Relaxed structures from a DFT study of a regular Si-Si bond near the interface of nitrided SiO2 on Si(001)

They can include metastable forms and reference structures, such as a clean host or a free molecule. Learned potentials proposed many of the starting structures, and made any amorphous part.

A reaction's end (ClH6N9O79Si169), relaxed in r2SCAN:
264
Lattice="12.1738 0 0 0 12.1738 0 0.1774 0.0424 29.7856" pbc="T T T"
O 0.752 5.769 0.145
O 4.866 9.848 0.179
O 7.221 2.597 0.319
Si 10.701 11.724 0.348
Si 1.616 0.292 0.383
Si 8.77 3.05 0.569
Si 4.039 5.384 0.565
Si 10.773 7.881 0.61
Si 6.364 10.367 0.621
Si 5.787 1.918 0.68
O 1.297 3.409 0.651
Si 8.492 6.998 0.745
Si 3.42 9.28 0.733
Si 0.081 6.341 1.571
Si 9.797 1.262 1.749
Si 1.416 2.212 1.762
Si 10.948 9.877 1.823
Si 4.859 3.667 1.918
Si 8.617 4.966 1.899
Si 3.761 7.293 1.887
Si 7.353 8.648 1.918
Si 6.109 0.039 2.013
Si 2.424 10.938 1.979
Si 11.647 1.846 3.115
Si 10.564 5.443 3.104
Si 1.844 6.758 3.137
Si 8.031 0.619 3.231
Si 6.743 4.327 3.212
Si 3.083 2.973 3.265
Si 5.561 7.921 3.256
Si 9.17 9.288 3.26
Si 0.6 10.306 3.26
Si 4.246 11.645 3.312
Si 0.04 0.03 4.544
Si 7.383 2.478 4.548
Si 11.059 3.653 4.537
Si 2.434 4.887 4.5
Si 9.861 7.331 4.46
Si 6.152 6.109 4.614
Si 1.256 8.509 4.6
Si 4.902 9.763 4.583
Si 3.705 1.249 4.702
Si 8.583 11.031 4.674
Si 9.211 3.083 5.905
Si 0.666 4.282 5.928
Si 4.274 5.492 5.896
Si 8.03 6.726 5.883
Si 11.606 7.922 5.934
Si 3.091 9.138 5.942
Si 1.841 0.625 5.968
Si 5.578 1.864 5.964
Si 6.727 10.383 5.954
Si 10.434 11.617 5.975
Si 6.144 0.027 7.322
Si 9.808 1.272 7.301
Si 1.265 2.473 7.307
Si 4.92 3.694 7.291
Si 8.605 4.912 7.277
Si 0.05 6.105 7.293
Si 3.696 7.306 7.292
Si 7.378 8.538 7.27
Si 11.024 9.757 7.301
Si 2.476 10.961 7.301
Si 6.756 4.318 8.637
Si 5.541 7.919 8.633
Si 7.987 0.633 8.652
Si 11.622 1.874 8.671
Si 3.097 3.075 8.66
Si 10.411 5.519 8.663
Si 1.874 6.712 8.664
Si 9.186 9.155 8.651
Si 0.672 10.342 8.673
Si 4.303 11.584 8.656
Si 0.064 0.018 9.994
Si 3.688 1.237 10.004
Si 7.371 2.473 9.977
Si 11.033 3.709 10.02
Si 2.51 4.906 10.04
Si 6.154 6.128 10.036
Si 9.791 7.339 10.034
Si 4.905 9.74 10.001
Si 8.581 10.974 10.013
Si 1.264 8.519 10.051
Si 5.532 1.86 11.312
Si 9.195 3.099 11.336
Si 6.734 10.351 11.346
Si 10.426 11.575 11.349
Si 1.874 0.61 11.378
Si 0.685 4.292 11.394
Si 4.33 5.547 11.42
Si 7.975 6.727 11.412
Si 11.603 7.937 11.42
Si 3.09 9.132 11.407
Si 9.842 1.266 12.636
Si 6.085 12.19 12.648
Si 1.314 2.448 12.727
Si 4.989 3.682 12.695
Si 8.591 4.878 12.758
Si 12.222 6.099 12.768
Si 3.714 7.364 12.842
Si 7.343 8.56 12.76
Si 11 9.784 12.775
Si 2.427 10.947 12.763
Si 7.963 0.669 13.867
Si 3.19 3.06 14.032
Si 11.652 1.82 14.056
Si 6.775 4.258 14.127
Si 10.421 5.423 14.137
Si 9.161 9.19 14.113
Si 4.273 11.565 14.054
Si 1.83 6.739 14.16
Si 5.571 7.986 14.213
Si 0.615 10.363 14.208
Si 8.529 11.141 15.321
Si 3.759 1.235 15.398
Si 7.413 2.368 15.376
Si 2.524 4.846 15.381
Si 9.793 7.294 15.386
Si 12.192 0.057 15.547
Si 11.046 3.574 15.504
Si 6.167 6.054 15.512
Si 1.183 8.53 15.61
Si 4.962 9.891 15.569
Si 5.758 1.294 16.641
Si 9.37 2.42 16.689
Si 0.882 3.872 16.724
Si 4.172 5.822 16.739
Si 7.937 6.98 16.737
Si 6.621 11.236 16.712
Si 10.117 12.184 16.709
Si 1.87 0.923 16.76
Si 3.189 8.895 16.818
Si 11.379 8.082 16.896
H 10.795 9.451 16.949
O 3.709 7.36 17.044
O 7.269 8.502 17.023
O 1.394 2.411 17.296
H 5.585 1.855 18.007
O 0.719 4.893 17.984
O 2.338 12.156 18.025
O 9.029 3.224 18.125
O 4.23 5.16 18.235
N 9.964 11.348 18.257
O 0.422 10.485 18.401
N 7.186 10.812 18.375
Si 7.048 9.107 18.529
N 3.012 9.49 18.461
Si 1.963 10.8 18.839
Si 8.412 6.694 19.035
O 5.572 8.721 19.025
Si 8.478 11.671 19.117
Si 11.203 10.588 19.223
O 8.204 1.1 19.31
Si 11.195 7.48 19.251
O 8.138 8.288 19.429
Si 8.39 2.704 19.526
Si 0.844 5.242 19.554
O 7.145 5.848 19.561
Si 4.079 8.733 19.616
Si 3.813 5.587 19.75
N 9.951 6.218 19.692
O 0.438 6.813 19.731
O 6.914 3.293 19.903
O 3.716 7.19 19.956
O 2.341 4.987 20.102
N 10.97 9.028 20.065
O 11.887 4.381 20.331
O 1.982 11.031 20.438
O 11.341 11.709 20.406
Si 6.55 4.735 20.561
O 8.767 11.151 20.631
Si 10.36 4.817 20.724
O 4.951 4.923 20.697
N 9.401 3.31 20.815
O 4.062 9.605 20.985
Si 10.093 11.681 21.443
Cl 1.232 1.81 21.598
Si 2.941 10.566 21.657
Si 10.743 9.022 21.803
O 7.344 5 21.954
O 9.81 0.9 22.113
H 1.065 2.992 22.066
Si 9.315 2.409 22.328
O 10.476 5.356 22.273
O 9.435 8.193 22.262
O 3.533 11.912 22.309
O 10.493 10.502 22.447
O 12.048 8.475 22.596
O 2.181 9.705 22.782
O 5.867 0.519 23.106
O 7.854 2.263 23.058
O 10.391 3.016 23.356
Si 7.053 5.653 23.404
O 5.456 5.528 23.491
Si 4.327 0.321 23.572
O 0.43 4.443 23.608
Si 10.985 4.499 23.555
O 7.433 7.222 23.554
Si 0.956 9.106 23.627
Si 8.742 8.173 23.737
Si 7.002 1.246 24.01
O 2.898 5.244 24.018
O 3.866 1.775 24.164
O 8.392 9.658 24.314
O 7.941 0.094 24.594
O 7.806 4.792 24.553
O 1.431 7.904 24.598
O 0.38 10.268 24.58
Si 1.575 4.647 24.733
Si 4.374 5.434 24.655
H 9.655 7.534 24.68
O 4.17 11.407 24.763
O 10.388 5.038 24.949
O 10.301 11.447 25.097
Si 8.744 11.002 25.166
O 6.194 1.97 25.259
Si 4.632 2.461 25.45
O 4.657 4.085 25.508
O 4.512 6.794 25.518
O 1.876 3.296 25.558
Si 8.981 4.642 25.664
Si 11.674 10.918 25.753
O 1.084 5.654 25.87
O 5.365 9.392 25.911
Si 0.892 7.23 25.968
O 11.496 7.449 26.233
Si 4.363 10.656 26.163
O 9.053 3.14 26.265
Si 5.263 7.865 26.48
O 0.365 12.055 26.502
O 2.98 10.005 26.726
O 8.372 10.764 26.72
O 6.739 7.352 26.809
N 3.772 2.044 26.908
O 8.72 5.651 26.878
O 11.266 9.886 26.923
Si 2.289 2.934 27.086
O 1.696 7.78 27.242
O 9.213 8.201 27.267
Si 10.811 8.408 27.334
O 4.857 11.747 27.273
O 10.797 1.485 27.485
Si 8.147 7.012 27.503
Si 9.395 2.264 27.595
O 1.151 2.027 27.747
Si 2.865 8.741 27.745
Si 12.246 0.845 27.773
H 7.266 1.345 27.794
O 4.294 7.958 27.78
N 8.232 1.049 27.865
Si 4.21 0.85 28.062
O 2.341 4.249 28.058
Si 8.444 11.55 28.135
O 9.542 3.311 28.844
O 11.345 8.088 28.811
O 9.864 11.33 28.913
O 2.947 0.419 28.984
O 5.346 1.489 29.022
O 7.296 10.851 29.036
O 7.932 6.801 29.076
H 5.127 5.624 29.191
O 2.558 9.19 29.253
N 0.214 0.11 29.357
Si 2.097 4.701 29.616

A reaction's end (ClH6N9O79Si169), relaxed in r2SCAN:
264
Lattice="12.1738 0 0 0 12.1738 0 0.1774 0.0424 29.7856" pbc="T T T"
O 0.756 5.772 0.138
O 4.869 9.846 0.179
O 7.225 2.594 0.318
Si 10.704 11.719 0.348
Si 1.621 0.289 0.381
Si 8.774 3.048 0.571
Si 4.044 5.382 0.56
Si 10.774 7.883 0.609
Si 6.367 10.364 0.619
Si 5.79 1.915 0.675
O 1.297 3.415 0.656
Si 8.495 6.997 0.747
Si 3.422 9.28 0.734
Si 0.084 6.341 1.565
Si 9.801 1.258 1.746
Si 1.422 2.209 1.758
Si 10.952 9.875 1.825
Si 4.865 3.664 1.912
Si 8.623 4.963 1.899
Si 3.767 7.289 1.883
Si 7.358 8.646 1.92
Si 6.113 0.036 2.01
Si 2.428 10.937 1.98
Si 11.655 1.838 3.111
Si 10.573 5.438 3.1
Si 1.85 6.752 3.131
Si 8.037 0.612 3.227
Si 6.75 4.321 3.208
Si 3.091 2.968 3.26
Si 5.567 7.915 3.254
Si 9.176 9.283 3.261
Si 0.606 10.299 3.259
Si 4.252 11.638 3.309
Si 0.047 0.024 4.541
Si 7.391 2.471 4.542
Si 11.07 3.645 4.531
Si 2.443 4.88 4.495
Si 9.871 7.324 4.457
Si 6.161 6.102 4.61
Si 1.265 8.502 4.596
Si 4.909 9.756 4.58
Si 3.713 1.242 4.695
Si 8.589 11.027 4.673
Si 9.222 3.073 5.897
Si 0.678 4.27 5.923
Si 4.285 5.483 5.89
Si 8.041 6.716 5.878
Si 11.617 7.911 5.931
Si 3.099 9.13 5.939
Si 1.85 0.618 5.962
Si 5.587 1.853 5.954
Si 6.734 10.375 5.952
Si 10.442 11.609 5.971
Si 6.153 0.02 7.317
Si 9.819 1.264 7.297
Si 1.277 2.463 7.306
Si 4.929 3.679 7.28
Si 8.617 4.9 7.269
Si 0.063 6.091 7.288
Si 3.708 7.297 7.286
Si 7.391 8.528 7.263
Si 11.036 9.748 7.295
Si 2.487 10.957 7.294
Si 7.999 0.62 8.647
Si 6.766 4.295 8.619
Si 5.556 7.909 8.624
Si 9.2 9.142 8.643
Si 11.633 1.863 8.668
Si 3.113 3.06 8.657
Si 10.425 5.502 8.657
Si 1.89 6.693 8.659
Si 0.687 10.338 8.664
Si 4.313 11.58 8.651
Si 3.703 1.228 10.01
Si 7.384 2.459 9.971
Si 11.044 3.694 10.021
Si 2.525 4.886 10.04
Si 6.157 6.1 10.009
Si 9.803 7.323 10.022
Si 1.285 8.511 10.028
Si 4.928 9.738 9.989
Si 8.6 10.962 10.006
Si 0.078 12.183 9.992
Si 5.555 1.844 11.316
Si 9.207 3.079 11.337
Si 6.758 10.343 11.341
Si 10.442 11.564 11.348
Si 1.883 0.608 11.382
Si 0.699 4.272 11.396
Si 4.351 5.524 11.415
Si 7.977 6.684 11.376
Si 11.626 7.931 11.392
Si 3.114 9.118 11.381
Si 9.857 1.25 12.644
Si 5.012 3.663 12.702
Si 8.594 4.857 12.75
Si 0.076 6.103 12.74
Si 7.333 8.504 12.71
Si 2.456 10.929 12.734
Si 6.135 12.185 12.659
Si 1.317 2.437 12.755
Si 3.735 7.353 12.82
Si 11.019 9.764 12.759
Si 8.008 0.661 13.916
Si 3.211 3.05 14.039
Si 9.158 9.097 14.035
Si 4.305 11.542 14.022
Si 11.638 1.815 14.091
Si 6.802 4.223 14.149
Si 10.443 5.432 14.086
Si 1.859 6.736 14.136
Si 5.583 7.957 14.202
Si 0.651 10.345 14.178
Si 8.459 10.981 15.244
Si 3.802 1.2 15.367
Si 2.572 4.868 15.368
Si 9.798 7.262 15.378
Si 12.236 0.026 15.533
Si 7.5 2.371 15.451
Si 11.109 3.651 15.488
Si 6.185 6.035 15.518
Si 4.958 9.867 15.547
Si 1.204 8.514 15.591
H 9.511 1.007 16.567
Si 5.79 1.277 16.629
Si 10.168 11.736 16.597
Si 1.923 0.92 16.742
Si 0.951 3.898 16.715
Si 7.942 6.968 16.742
Si 6.599 11.205 16.694
Si 4.197 5.828 16.758
Si 3.192 8.892 16.814
Si 9.445 2.756 16.876
Si 11.4 8.054 16.872
H 10.835 9.437 16.865
O 7.283 8.496 17.026
O 3.73 7.367 17.051
O 1.595 2.461 17.205
H 5.567 1.789 18.008
O 0.764 4.881 17.999
O 2.325 12.167 18.036
O 8.641 3.52 18.124
N 9.94 11.228 18.24
Cl 11.053 2.088 18.295
O 4.234 5.181 18.261
N 3.012 9.506 18.449
O 0.41 10.464 18.4
N 7.175 10.813 18.356
Si 7.049 9.103 18.53
Si 1.949 10.803 18.833
Si 8.397 6.667 19.038
O 5.568 8.733 19.023
Si 8.465 11.703 19.068
O 8.21 1.156 19.171
Si 11.198 10.556 19.238
Si 11.187 7.469 19.251
O 8.115 8.262 19.44
Si 8.286 2.762 19.529
Si 0.845 5.235 19.572
O 7.157 5.785 19.57
Si 4.074 8.76 19.616
N 9.95 6.213 19.678
O 0.432 6.809 19.722
Si 3.802 5.62 19.771
O 3.695 7.224 19.964
O 6.813 3.239 20.052
O 2.341 5.003 20.129
N 10.958 9.01 20.076
O 11.887 4.383 20.352
O 1.952 11.031 20.432
O 11.318 11.701 20.392
Si 6.52 4.737 20.618
O 8.723 11.237 20.603
Si 10.352 4.816 20.718
O 4.931 4.982 20.742
N 9.348 3.34 20.799
O 4.059 9.652 20.976
Si 10.064 11.705 21.421
Si 2.915 10.584 21.653
Si 10.712 9.024 21.809
O 7.333 5.037 21.991
O 9.832 0.934 22.09
Si 9.289 2.429 22.308
O 10.457 5.368 22.264
O 9.409 8.19 22.271
O 3.462 11.95 22.316
O 10.435 10.513 22.422
O 12.019 8.497 22.61
O 2.17 9.698 22.769
O 7.828 2.251 23.033
O 5.838 0.509 23.098
O 10.354 3.036 23.346
Si 7.035 5.67 23.443
Si 10.968 4.512 23.547
O 5.437 5.555 23.512
Si 4.298 0.323 23.572
O 0.403 4.456 23.625
O 7.425 7.232 23.611
Si 0.943 9.118 23.628
Si 8.739 8.18 23.758
Si 6.979 1.241 23.993
O 2.881 5.247 24.02
O 3.844 1.777 24.165
O 8.389 9.669 24.321
O 7.925 0.096 24.582
O 7.769 4.785 24.585
O 1.411 7.92 24.606
O 0.377 10.298 24.565
Si 1.555 4.647 24.73
Si 4.349 5.441 24.667
H 9.673 7.556 24.689
O 4.149 11.399 24.755
O 10.357 5.054 24.938
O 10.295 11.469 25.091
O 6.178 1.97 25.243
Si 8.739 11.016 25.164
Si 4.619 2.464 25.446
O 4.642 4.086 25.509
O 4.483 6.793 25.544
O 1.862 3.296 25.56
Si 8.967 4.644 25.673
Si 11.666 10.929 25.745
O 1.09 5.659 25.879
O 5.352 9.389 25.91
Si 0.885 7.231 25.974
O 11.487 7.438 26.244
Si 4.353 10.656 26.159
O 9.055 3.142 26.271
Si 5.25 7.865 26.49
O 0.361 12.056 26.504
O 2.971 10.012 26.732
O 8.372 10.776 26.718
O 6.726 7.351 26.819
N 3.765 2.044 26.906
O 8.712 5.651 26.89
O 11.252 9.883 26.899
Si 2.283 2.935 27.084
O 1.685 7.79 27.247
O 9.201 8.203 27.271
Si 10.8 8.41 27.331
O 4.857 11.751 27.261
O 10.798 1.484 27.491
Si 8.136 7.013 27.509
Si 9.397 2.266 27.6
Si 12.246 0.844 27.777
H 7.267 1.348 27.801
O 1.152 2.026 27.755
O 4.286 7.97 27.793
Si 2.855 8.748 27.752
N 8.234 1.051 27.872
Si 4.21 0.85 28.056
O 2.341 4.248 28.059
Si 8.447 11.552 28.137
O 9.547 3.313 28.848
O 11.34 8.11 28.811
O 9.867 11.326 28.911
O 2.951 0.411 28.981
O 5.347 1.488 29.017
O 7.3 10.849 29.036
O 7.923 6.804 29.083
H 5.129 5.62 29.184
O 2.55 9.197 29.26
N 0.217 0.105 29.359
Si 2.1 4.701 29.614

A reaction's end (ClH6N9O79Si169), relaxed in r2SCAN:
264
Lattice="12.1738 0 0 0 12.1738 0 0.1774 0.0424 29.7856" pbc="T T T"
O 0.749 5.764 0.131
O 4.864 9.839 0.165
O 7.217 2.589 0.308
Si 10.698 11.714 0.334
Si 1.614 0.283 0.369
Si 8.767 3.044 0.558
O 1.29 3.405 0.641
Si 4.036 5.377 0.551
Si 10.77 7.874 0.593
Si 6.36 10.358 0.614
Si 5.784 1.91 0.669
Si 8.489 6.99 0.729
Si 3.416 9.272 0.718
Si 0.078 6.336 1.558
Si 9.795 1.254 1.733
Si 1.415 2.204 1.748
Si 10.947 9.869 1.808
Si 4.858 3.661 1.904
Si 8.616 4.96 1.887
Si 3.76 7.286 1.872
Si 7.351 8.639 1.905
Si 6.106 0.032 2.003
Si 2.422 10.93 1.965
Si 11.646 1.838 3.1
Si 10.565 5.437 3.09
Si 1.843 6.752 3.122
Si 8.03 0.613 3.217
Si 6.742 4.321 3.198
Si 5.559 7.914 3.242
Si 9.17 9.281 3.245
Si 0.599 10.299 3.245
Si 3.082 2.966 3.251
Si 4.243 11.638 3.299
Si 9.863 7.325 4.445
Si 0.041 0.024 4.529
Si 7.384 2.473 4.533
Si 11.061 3.646 4.522
Si 2.434 4.881 4.485
Si 6.153 6.103 4.6
Si 1.259 8.503 4.585
Si 4.903 9.758 4.569
Si 3.705 1.244 4.689
Si 8.585 11.026 4.659
Si 5.58 1.861 5.948
Si 9.213 3.079 5.89
Si 0.667 4.276 5.912
Si 4.275 5.487 5.881
Si 8.032 6.722 5.867
Si 11.609 7.916 5.918
Si 3.092 9.133 5.928
Si 6.729 10.379 5.939
Si 1.841 0.62 5.954
Si 10.435 11.613 5.96
Si 6.149 0.024 7.305
Si 9.812 1.269 7.286
Si 1.268 2.469 7.293
Si 4.923 3.69 7.276
Si 8.609 4.909 7.262
Si 0.052 6.1 7.277
Si 3.699 7.301 7.276
Si 7.382 8.534 7.253
Si 11.029 9.752 7.283
Si 2.479 10.957 7.286
Si 7.991 0.63 8.636
Si 3.1 3.071 8.646
Si 6.759 4.316 8.62
Si 10.415 5.516 8.649
Si 1.876 6.707 8.647
Si 5.546 7.915 8.616
Si 9.193 9.15 8.631
Si 4.308 11.584 8.637
Si 11.625 1.871 8.657
Si 0.676 10.339 8.657
Si 0.07 0.016 9.979
Si 3.693 1.234 9.989
Si 7.376 2.472 9.96
Si 11.037 3.707 10.007
Si 2.513 4.904 10.024
Si 6.161 6.125 10.02
Si 9.795 7.338 10.019
Si 1.267 8.515 10.033
Si 4.912 9.74 9.979
Si 8.592 10.969 9.991
Si 5.54 1.858 11.296
Si 9.198 3.097 11.322
Si 6.748 10.343 11.318
Si 10.433 11.574 11.333
Si 1.879 0.612 11.364
Si 0.689 4.292 11.381
Si 4.334 5.547 11.4
Si 7.983 6.721 11.399
Si 11.607 7.937 11.405
Si 3.094 9.136 11.38
Si 9.848 1.265 12.619
Si 6.109 12.181 12.617
Si 1.319 2.451 12.717
Si 4.992 3.682 12.675
Si 8.599 4.875 12.748
Si 7.35 8.556 12.742
Si 2.431 10.945 12.743
Si 12.223 6.1 12.755
Si 3.724 7.374 12.813
Si 11.008 9.786 12.762
Si 7.976 0.659 13.854
Si 11.652 1.826 14.042
Si 3.197 3.066 14.018
Si 4.299 11.549 14.006
Si 6.777 4.253 14.108
Si 10.431 5.412 14.134
Si 1.838 6.765 14.126
Si 9.168 9.188 14.095
Si 5.575 7.983 14.195
Si 0.618 10.377 14.201
Si 3.79 1.211 15.339
Si 2.539 4.886 15.342
Si 8.539 11.131 15.313
Si 7.423 2.364 15.353
Si 9.794 7.292 15.369
Si 12.188 0.075 15.541
Si 11.06 3.564 15.512
Si 6.169 6.049 15.495
Si 4.967 9.89 15.546
Si 1.186 8.54 15.596
Si 5.766 1.286 16.611
Si 1.913 0.921 16.699
Si 9.363 2.416 16.688
Si 0.927 3.892 16.683
Si 4.176 5.838 16.728
Si 7.935 6.979 16.715
Si 6.625 11.23 16.691
Si 10.113 12.178 16.715
Si 3.191 8.907 16.805
Si 11.377 8.076 16.88
O 3.719 7.376 17.036
O 7.255 8.493 17.014
H 10.79 9.443 16.952
O 1.605 2.472 17.157
H 5.572 1.851 17.974
O 0.734 4.851 17.996
O 2.33 12.152 17.98
O 8.95 3.242 18.095
O 4.217 5.179 18.228
N 9.967 11.346 18.277
N 3.005 9.502 18.448
O 0.405 10.467 18.412
N 7.185 10.806 18.355
Si 7.038 9.104 18.519
Si 1.949 10.813 18.815
Si 8.394 6.68 19.01
O 5.562 8.735 19.027
Cl 11.673 1.768 19.073
Si 8.466 11.671 19.109
Si 11.168 7.458 19.232
Si 11.184 10.538 19.238
O 8.186 1.098 19.298
O 8.117 8.269 19.419
Si 8.366 2.701 19.509
Si 0.857 5.257 19.548
O 7.134 5.82 19.526
Si 4.067 8.756 19.612
H 11.858 2.93 19.668
Si 3.813 5.61 19.744
N 9.933 6.195 19.674
O 0.418 6.807 19.724
O 6.89 3.275 19.919
O 3.705 7.211 19.957
O 2.343 5.002 20.109
N 10.919 8.979 20.061
O 11.881 4.384 20.332
O 1.977 11.072 20.407
O 11.335 11.553 20.499
Si 6.54 4.731 20.552
O 8.717 11.147 20.628
Si 10.322 4.825 20.729
O 4.944 4.937 20.69
N 9.38 3.316 20.804
O 4.045 9.641 20.976
Si 10.041 11.626 21.466
Si 2.909 10.597 21.637
Si 10.687 8.982 21.804
O 7.346 5.016 21.934
O 9.825 0.886 22.08
Si 9.309 2.39 22.308
O 10.473 5.35 22.271
O 9.403 8.117 22.27
O 3.463 11.956 22.308
O 10.364 10.437 22.487
O 12.018 8.477 22.581
O 2.144 9.72 22.746
O 7.849 2.233 23.037
O 5.837 0.519 23.078
O 10.389 2.999 23.331
Si 7.038 5.632 23.396
Si 10.987 4.479 23.547
O 5.445 5.479 23.472
Si 4.301 0.329 23.561
O 0.421 4.436 23.605
O 7.391 7.203 23.578
Si 0.93 9.114 23.603
Si 8.715 8.135 23.751
Si 6.982 1.225 23.987
O 2.895 5.23 24.003
O 3.849 1.782 24.157
O 8.371 9.621 24.328
O 7.799 4.762 24.532
O 7.906 0.055 24.563
Si 4.367 5.419 24.642
O 1.415 7.916 24.576
O 0.353 10.28 24.551
Si 1.569 4.637 24.716
H 9.626 7.493 24.691
O 4.158 11.405 24.744
O 10.378 5.013 24.939
O 10.273 11.444 25.093
O 6.184 1.957 25.236
Si 8.72 10.979 25.159
Si 4.625 2.458 25.443
O 4.651 4.081 25.512
O 4.519 6.791 25.484
O 1.868 3.29 25.55
Si 8.969 4.623 25.651
Si 11.652 10.914 25.737
O 1.097 5.657 25.853
Si 0.886 7.23 25.944
O 5.357 9.389 25.888
Si 4.358 10.654 26.144
O 11.488 7.435 26.214
O 9.04 3.124 26.255
Si 5.257 7.861 26.456
O 0.348 12.049 26.485
O 2.974 10.008 26.711
O 8.351 10.754 26.714
O 6.731 7.353 26.799
N 3.767 2.037 26.899
O 8.7 5.638 26.857
O 11.256 9.872 26.901
Si 2.284 2.926 27.076
O 1.681 7.79 27.22
O 9.208 8.187 27.254
Si 10.806 8.394 27.316
O 4.857 11.743 27.253
O 10.793 1.48 27.478
Si 8.138 7.001 27.488
Si 9.388 2.255 27.588
O 1.149 2.014 27.736
Si 2.857 8.74 27.726
Si 12.239 0.836 27.762
H 7.261 1.336 27.797
O 4.282 7.95 27.751
N 8.227 1.039 27.859
Si 4.208 0.841 28.05
O 2.335 4.24 28.048
Si 8.439 11.54 28.127
O 9.535 3.307 28.832
O 11.343 8.08 28.794
O 9.862 11.319 28.896
O 2.946 0.406 28.97
O 5.345 1.479 29.01
O 7.294 10.845 29.033
O 7.927 6.787 29.062
H 5.121 5.619 29.176
O 2.556 9.184 29.237
N 0.211 0.099 29.343
Si 2.093 4.695 29.605
